Relaxed point defects in KNaMoO2F4 (P4/nmm)

Each is one defect in a periodic cell, named by the atoms that it adds and removes. Nearby atoms may have rearranged, and its site needn't be the most stable one. Unless it was free, the lattice is the bulk crystal's, which may come from another functional.

One O vacancy (F32K8Mo8Na8O15, charge +2), loosely relaxed in r2SCAN:
71
Lattice="5.9526 5.9526 -8.3024 5.9526 -5.9526 -8.3024 -5.9526 5.9526 -8.3024" pbc="T T T"
F 5.812 5.819 -22.935
O 4.386 4.393 -21.162
Na 4.374 4.373 -18.887
Mo 7.437 1.487 -18.66
Mo 1.488 7.439 -18.659
F 6.076 2.864 -18.58
F 8.797 2.866 -18.58
F 2.867 6.079 -18.578
F 2.866 8.799 -18.581
Mo 1.484 1.487 -18.545
F 2.847 2.854 -18.47
O 7.439 1.488 -16.822
O 1.49 7.439 -16.821
O 1.485 1.483 -16.729
K 4.488 1.49 -16.596
K 10.389 1.492 -16.597
K 1.49 4.49 -16.597
K 1.489 10.393 -16.597
K 7.443 4.251 -16.532
K 4.256 7.443 -16.535
O 4.507 4.509 -16.428
F 5.829 -0.114 -14.664
F 9.058 -0.11 -14.663
F 5.832 3.1 -14.661
F -0.114 5.829 -14.664
F 3.1 5.837 -14.66
F 5.872 5.872 -14.724
F -0.111 9.062 -14.661
F 3.119 -0.137 -14.63
Na 1.488 1.492 -14.563
F -0.138 3.123 -14.632
F 3.116 3.124 -14.639
Mo 4.488 4.49 -14.601
Na 7.441 1.49 -14.327
Na 1.49 7.443 -14.329
O 4.545 -1.561 -12.86
O -1.569 4.546 -12.861
O 4.53 4.533 -12.859
O 1.487 1.481 -12.298
O 7.44 1.484 -12.089
O 1.486 7.437 -12.091
Mo 1.499 1.485 -10.661
Na 4.55 -1.574 -10.584
Na -1.579 4.553 -10.584
Na 4.549 4.55 -10.584
F 6.063 0.125 -10.269
F 6.059 2.844 -10.274
F 0.125 6.061 -10.273
F 2.843 6.058 -10.275
F 6.07 -3.101 -10.171
F -3.104 6.071 -10.166
F 0.248 0.219 -10.103
F 2.77 0.234 -10.111
F 0.237 2.738 -10.096
F 2.757 2.755 -10.118
K 4.681 1.489 -8.229
K 1.486 4.68 -8.228
O 4.421 -1.447 -8.124
O -1.444 4.426 -8.125
O 4.422 4.425 -8.125
F 3.104 -2.855 -6.355
F 3.065 -0.074 -6.431
F -2.856 3.104 -6.357
F -0.08 3.062 -6.429
F 3.063 3.062 -6.424
Mo 4.445 -1.462 -6.299
Mo -1.466 4.446 -6.298
Mo 4.446 4.449 -6.298
Na 1.49 1.492 -5.806
O 1.495 1.482 -3.674
F 0.116 0.124 -1.867

One O vacancy (F32K8Mo8Na8O15, charge +1, atomic moments summing to 0.9 μB), loosely relaxed in r2SCAN:
71
Lattice="5.9526 5.9526 -8.3024 5.9526 -5.9526 -8.3024 -5.9526 5.9526 -8.3024" pbc="T T T"
F 5.806 5.815 -22.912
O 4.354 4.359 -21.165
Na 4.426 4.425 -18.878
Mo 7.439 1.487 -18.663
Mo 1.489 7.439 -18.661
F 6.073 2.859 -18.589
F 8.804 2.86 -18.588
F 2.863 6.075 -18.587
F 2.862 8.804 -18.59
Mo 1.482 1.487 -18.546
F 2.846 2.858 -18.473
O 7.439 1.487 -16.828
O 1.49 7.439 -16.826
O 1.487 1.48 -16.726
K 4.497 1.49 -16.597
K 10.381 1.491 -16.597
K 7.445 4.315 -16.602
K 1.49 4.499 -16.597
K 4.32 7.445 -16.602
K 1.489 10.384 -16.598
O 4.481 4.483 -16.428
F 5.876 5.875 -14.758
F 5.832 -0.113 -14.668
F 9.054 -0.112 -14.669
F 5.839 3.103 -14.67
F -0.113 5.832 -14.67
F 3.105 5.843 -14.67
F -0.113 9.058 -14.668
F 3.123 -0.143 -14.604
F -0.14 3.124 -14.607
F 3.121 3.128 -14.615
Mo 4.491 4.493 -14.604
Na 1.49 1.491 -14.529
Na 7.441 1.491 -14.343
Na 1.49 7.443 -14.344
O 4.58 -1.592 -12.86
O -1.594 4.574 -12.861
O 4.561 4.562 -12.862
O 1.484 1.485 -12.304
O 7.437 1.483 -12.095
O 1.488 7.435 -12.097
Mo 1.492 1.487 -10.658
Na 4.498 -1.52 -10.574
Na -1.526 4.503 -10.574
Na 4.495 4.495 -10.575
F 6.07 0.121 -10.275
F 6.068 2.852 -10.282
F 0.122 6.067 -10.283
F 2.851 6.065 -10.284
F 6.068 -3.1 -10.174
F -3.103 6.07 -10.168
F 0.209 0.201 -9.991
F 2.783 0.205 -9.999
F 0.206 2.771 -9.992
F 2.778 2.778 -10.003
K 4.616 1.491 -8.297
K 1.488 4.615 -8.298
O 4.448 -1.471 -8.122
O 4.445 4.447 -8.124
O -1.466 4.451 -8.122
F 3.063 -0.074 -6.458
F -0.076 3.059 -6.458
F 3.059 3.059 -6.456
F 3.102 -2.856 -6.361
F -2.855 3.101 -6.361
Mo 4.445 -1.462 -6.299
Mo -1.462 4.444 -6.298
Mo 4.443 4.446 -6.3
Na 1.491 1.49 -5.823
O 1.497 1.479 -3.676
F 0.112 0.122 -1.872

One interstitial Na atom (F32K8Mo8Na9O16, charge +1), loosely relaxed in r2SCAN:
73
Lattice="5.9526 5.9526 -8.3024 5.9526 -5.9526 -8.3024 -5.9526 5.9526 -8.3024" pbc="T T T"
F 5.876 5.818 -22.873
O 4.468 4.498 -21.113
Na 4.449 4.414 -18.886
Mo 7.428 1.49 -18.662
F 8.75 2.911 -18.651
F 2.868 6.151 -18.726
F 2.879 8.733 -18.72
F 6.045 2.83 -18.568
Mo 1.465 7.448 -18.642
F 2.816 2.878 -18.541
O 1.364 7.435 -16.855
O 1.389 1.471 -16.837
O 7.587 1.462 -16.847
K 4.44 1.488 -16.65
K 10.409 1.48 -16.607
K 1.39 4.386 -16.616
K 7.522 4.377 -16.612
O 4.48 4.353 -16.362
F 5.954 -0.17 -14.775
F 3.024 -0.129 -14.776
F 5.944 3.125 -14.794
F 2.964 3.17 -14.794
F -0.141 5.841 -14.671
F -0.122 9.042 -14.66
F 9.045 -0.122 -14.576
F -0.089 3.107 -14.594
Mo 4.469 4.446 -14.574
F 5.77 5.845 -14.478
F 3.186 5.864 -14.503
Na 1.464 1.495 -14.328
Na 7.476 1.483 -14.322
Na 1.441 7.431 -14.322
O 4.466 -0.875 -12.922
O 4.47 3.813 -12.942
O -1.491 4.393 -12.828
Na 4.456 1.466 -12.476
O 1.57 7.374 -12.096
O 2.122 1.481 -11.986
O 6.785 1.486 -11.974
Na 4.449 -1.514 -10.59
Na -1.503 4.525 -10.596
Na 4.454 4.494 -10.595
Mo 7.412 -4.456 -10.357
F 6.05 -3.087 -10.356
F 0.096 0.193 -10.429
F 0.101 2.787 -10.427
Mo 1.5 1.489 -10.346
F 2.837 6.043 -10.312
F -3.111 6.085 -10.232
F 0.08 6.108 -10.243
F 2.81 0.009 -10.129
F 6.102 0.011 -10.13
F 2.814 2.966 -10.137
F 6.139 3.002 -10.129
O 1.597 1.49 -8.556
K -1.483 1.493 -8.308
K 4.464 1.497 -8.271
K -4.537 4.567 -8.299
K 1.584 4.554 -8.309
O 4.464 -1.639 -8.082
O -1.494 4.565 -8.058
O 4.474 4.593 -8.069
F 3.124 -0.106 -6.373
F 3.126 3.09 -6.365
F 3.059 -2.84 -6.284
Mo 4.464 -1.494 -6.265
Mo -1.477 4.477 -6.267
F -2.787 3.087 -6.187
F -0.184 3.072 -6.19
Mo 4.479 4.469 -6.25
Na 1.556 1.488 -6.024
O 1.533 1.452 -3.795
F 0.084 0.133 -2.045

F in place of one O atom (F33K8Mo8Na8O15, charge +1), loosely relaxed in r2SCAN:
72
Lattice="5.9526 5.9526 -8.3024 5.9526 -5.9526 -8.3024 -5.9526 5.9526 -8.3024" pbc="T T T"
F 5.835 5.83 -22.968
O 4.453 4.476 -21.147
Na 4.414 4.415 -18.875
Mo 1.486 1.489 -18.601
Mo 7.439 1.485 -18.63
F 6.073 2.86 -18.556
F 8.802 2.863 -18.555
Mo 1.486 7.44 -18.625
F 2.861 8.806 -18.55
F 2.851 2.858 -18.526
F 2.865 6.078 -18.55
O 1.49 1.486 -16.777
O 7.44 1.487 -16.798
O 1.487 7.438 -16.793
K 4.48 1.489 -16.606
K 10.398 1.488 -16.604
K 1.487 4.481 -16.605
K 1.49 10.403 -16.606
K 7.441 4.359 -16.544
K 4.364 7.443 -16.545
O 4.496 4.494 -16.415
F 3.104 -0.12 -14.665
F 5.833 -0.116 -14.661
F 9.052 -0.116 -14.658
F -0.121 3.101 -14.668
F 3.1 3.104 -14.665
F 5.831 3.096 -14.657
F -0.12 5.834 -14.66
F 3.095 5.832 -14.656
F 5.842 5.848 -14.66
F -0.109 9.059 -14.655
Mo 4.471 4.472 -14.585
Na 1.489 1.49 -14.523
Na 7.441 1.487 -14.322
Na 1.489 7.441 -14.326
O 4.475 -1.488 -12.845
O -1.485 4.466 -12.843
O 4.473 4.47 -12.843
O 1.5 1.479 -12.181
O 7.441 1.486 -12.062
O 1.488 7.438 -12.066
Na 4.513 -1.538 -10.573
Na -1.54 4.515 -10.572
Na 4.515 4.516 -10.572
Mo 1.494 1.476 -10.52
F 0.186 0.14 -10.286
F 2.827 0.164 -10.279
F 0.16 2.786 -10.284
F 2.806 2.807 -10.277
F 2.847 6.059 -10.252
F 6.071 -3.098 -10.222
F 6.063 0.123 -10.245
F 6.059 2.849 -10.246
F -3.099 6.072 -10.221
F 0.124 6.06 -10.249
F 1.488 1.473 -8.493
K 4.564 1.487 -8.242
K 1.489 4.564 -8.245
O 4.44 -1.46 -8.113
O -1.457 4.44 -8.115
O 4.435 4.448 -8.114
F 3.099 -2.857 -6.352
F 3.085 -0.11 -6.352
F -2.857 3.102 -6.351
F -0.107 3.086 -6.357
F 3.099 3.079 -6.354
Mo 4.459 -1.482 -6.283
Mo -1.48 4.46 -6.286
Mo 4.463 4.461 -6.285
Na 1.488 1.486 -5.948
O 1.49 1.481 -3.734
F 0.117 0.123 -1.914

O in place of one Na atom (F32K8Mo8Na7O17, charge +1), loosely relaxed in r2SCAN:
72
Lattice="5.9526 5.9526 -8.3024 5.9526 -5.9526 -8.3024 -5.9526 5.9526 -8.3024" pbc="T T T"
F 5.686 5.701 -22.729
O 4.04 4.041 -21.152
Na 4.381 4.382 -18.908
F 6.045 2.777 -18.525
F 8.864 2.781 -18.499
F 2.787 6.056 -18.528
F 2.782 8.863 -18.517
Mo 1.47 1.482 -18.244
F 2.828 2.836 -18.212
O 7.475 1.496 -16.779
O 1.493 7.468 -16.78
K 7.503 4.395 -16.667
K 4.399 7.499 -16.66
O 4.749 4.744 -16.473
O 1.36 1.387 -16.438
K 4.549 1.453 -16.381
K 10.367 1.493 -16.362
K 1.448 4.545 -16.377
K 1.492 10.373 -16.363
F 5.909 3.17 -14.695
F 3.299 3.288 -14.712
Mo 4.641 4.637 -14.651
F 3.17 5.902 -14.694
F 5.904 -0.154 -14.574
F 9.033 -0.132 -14.578
F -0.144 5.893 -14.572
F -0.124 9.044 -14.576
F 3.275 -0.292 -14.485
F -0.31 3.262 -14.473
Na 7.467 1.521 -14.298
Na 1.523 7.467 -14.296
O 1.703 1.711 -14.032
O 4.879 -1.904 -12.855
O 1.306 1.3 -12.949
O 4.828 4.822 -12.934
O -1.9 4.906 -12.855
O 7.507 1.535 -12.039
O 1.562 7.527 -12.035
F 2.708 2.721 -11.255
F 0.111 0.112 -10.883
F 0.049 2.734 -10.857
F 2.737 0.06 -10.844
Mo 1.433 1.437 -10.792
Na 4.565 4.57 -10.681
Na 4.532 -1.587 -10.608
Na -1.586 4.535 -10.613
F 5.994 0.163 -10.265
Mo 7.384 1.501 -10.305
F 0.148 6.004 -10.271
Mo 1.495 7.382 -10.304
F 5.979 2.833 -10.247
F 2.813 5.96 -10.248
F 6.138 -3.029 -9.881
F -3.046 6.149 -9.898
O 1.567 1.585 -9.124
K 4.521 1.507 -8.239
K 1.506 4.518 -8.24
O 4.301 -1.25 -8.069
O -1.258 4.292 -8.073
O 4.28 4.28 -8.043
F 0.067 0.07 -6.484
F 2.933 0.05 -6.487
F 0.06 2.948 -6.477
F 2.967 2.951 -6.476
F 3.041 -2.777 -6.314
F -2.778 3.044 -6.319
Mo 4.333 -1.334 -6.244
Mo -1.333 4.337 -6.246
Mo 4.359 4.36 -6.224
Na 1.515 1.512 -5.542
O 1.273 1.327 -3.346
F 0.096 0.087 -1.545

Ca in place of one Na atom (CaF32K8Mo8Na7O16, charge +1), loosely relaxed in r2SCAN:
72
Lattice="5.9526 5.9526 -8.3024 5.9526 -5.9526 -8.3024 -5.9526 5.9526 -8.3024" pbc="T T T"
F 5.877 5.874 -23.055
O 4.749 4.751 -21.205
Na 4.468 4.467 -18.949
Mo 1.487 1.49 -18.637
Mo 7.441 1.488 -18.638
F 2.853 2.857 -18.589
F 6.074 2.862 -18.565
F 8.806 2.862 -18.568
F 2.87 6.079 -18.564
Mo 1.491 7.443 -18.641
F 2.865 8.807 -18.568
O 1.485 1.492 -16.794
O 7.441 1.48 -16.805
O 1.477 7.433 -16.808
K 4.477 1.492 -16.629
K 10.406 1.489 -16.632
K 7.438 4.41 -16.622
K 1.483 4.478 -16.635
K 4.412 7.443 -16.622
K 1.487 10.408 -16.63
O 4.351 4.338 -16.371
F 3.063 -0.065 -14.754
F -0.091 3.048 -14.751
F 3.034 3.075 -14.751
F 5.944 -0.24 -14.631
F 8.94 -0.236 -14.634
F 5.942 3.222 -14.638
Mo 4.491 4.501 -14.579
F 3.214 5.947 -14.635
F 5.832 5.852 -14.572
F -0.25 5.952 -14.63
F -0.241 8.94 -14.633
Ca 1.485 1.491 -14.304
Na 7.438 1.489 -14.338
Na 1.485 7.442 -14.337
O 4.168 -1.209 -12.903
O -1.194 4.191 -12.901
O 4.195 4.172 -12.903
O 7.421 1.47 -12.076
O 1.484 7.421 -12.073
O 1.484 1.485 -11.993
Na 4.462 -1.483 -10.645
Na -1.485 4.465 -10.644
Na 4.464 4.463 -10.647
F 6.072 -3.096 -10.278
F 6.068 0.119 -10.258
F 6.077 2.868 -10.262
F -3.098 6.077 -10.272
F 0.117 6.067 -10.251
F 2.861 6.068 -10.26
F 0.12 0.122 -10.169
F 2.856 0.123 -10.163
Mo 1.488 1.489 -10.228
F 0.123 2.859 -10.164
F 2.854 2.855 -10.166
O 1.479 1.485 -8.423
K 4.525 1.487 -8.324
K 1.49 4.523 -8.321
O 4.584 -1.597 -8.063
O -1.612 4.579 -8.064
O 4.579 4.581 -8.066
F 2.98 -2.731 -6.321
Mo 4.429 -1.454 -6.271
F 3.08 -0.112 -6.264
F -2.729 2.98 -6.33
F -0.106 3.096 -6.265
F 3.085 3.092 -6.268
Mo -1.456 4.436 -6.273
Mo 4.433 4.435 -6.273
Na 1.487 1.49 -6.012
O 1.479 1.482 -3.767
F 0.121 0.122 -1.972

Ca in place of one Na atom (CaF32K8Mo8Na7O16, charge +1), relaxed in HSE06:
72
Lattice="5.9526 5.9526 -8.3024 5.9526 -5.9526 -8.3024 -5.9526 5.9526 -8.3024" pbc="T T T"
F 5.874 5.869 -23.037
O 4.761 4.762 -21.208
Na 4.47 4.47 -18.964
Mo 1.489 1.492 -18.651
Mo 7.443 1.492 -18.656
Mo 1.494 7.445 -18.658
F 2.846 2.851 -18.61
F 6.086 2.857 -18.594
F 8.8 2.857 -18.598
F 2.864 6.092 -18.593
F 2.857 8.803 -18.602
O 1.485 1.492 -16.829
O 7.442 1.482 -16.844
O 1.477 7.433 -16.846
K 4.48 1.491 -16.631
K 10.401 1.488 -16.634
K 7.438 4.407 -16.621
K 1.483 4.483 -16.637
K 4.408 7.444 -16.621
K 1.488 10.404 -16.634
O 4.349 4.331 -16.329
F 3.064 -0.067 -14.735
F -0.097 3.046 -14.734
F 3.032 3.077 -14.733
F 5.932 -0.252 -14.603
F 8.947 -0.248 -14.602
F 5.935 3.232 -14.609
Mo 4.485 4.494 -14.559
F -0.264 5.941 -14.603
F 3.221 5.935 -14.603
F -0.253 8.945 -14.602
F 5.818 5.838 -14.53
Ca 1.484 1.49 -14.302
Na 7.435 1.487 -14.332
Na 1.482 7.439 -14.331
O 4.15 -1.199 -12.908
O -1.183 4.176 -12.906
O 4.182 4.152 -12.908
O 7.421 1.472 -12.074
O 1.485 7.424 -12.073
O 1.484 1.487 -11.997
Na 4.463 -1.479 -10.663
Na -1.48 4.467 -10.661
Na 4.464 4.463 -10.662
F 6.083 -3.101 -10.303
F 6.081 0.129 -10.287
F 6.093 2.863 -10.292
F -3.103 6.088 -10.302
F 0.126 6.082 -10.283
F 2.856 6.083 -10.29
F 0.132 0.132 -10.186
F 2.848 0.134 -10.187
Mo 1.489 1.49 -10.249
F 2.847 2.846 -10.187
F 0.134 2.851 -10.188
O 1.481 1.485 -8.46
K 4.527 1.488 -8.323
K 1.491 4.526 -8.321
O 4.586 -1.604 -8.024
O -1.62 4.58 -8.026
O 4.584 4.585 -8.026
F 2.987 -2.725 -6.295
Mo 4.431 -1.462 -6.253
F -2.722 2.987 -6.303
Mo -1.463 4.438 -6.255
Mo 4.436 4.437 -6.254
F 3.087 -0.128 -6.222
F -0.12 3.104 -6.224
F 3.096 3.1 -6.223
Na 1.485 1.488 -6.003
O 1.481 1.484 -3.763
F 0.131 0.132 -1.995
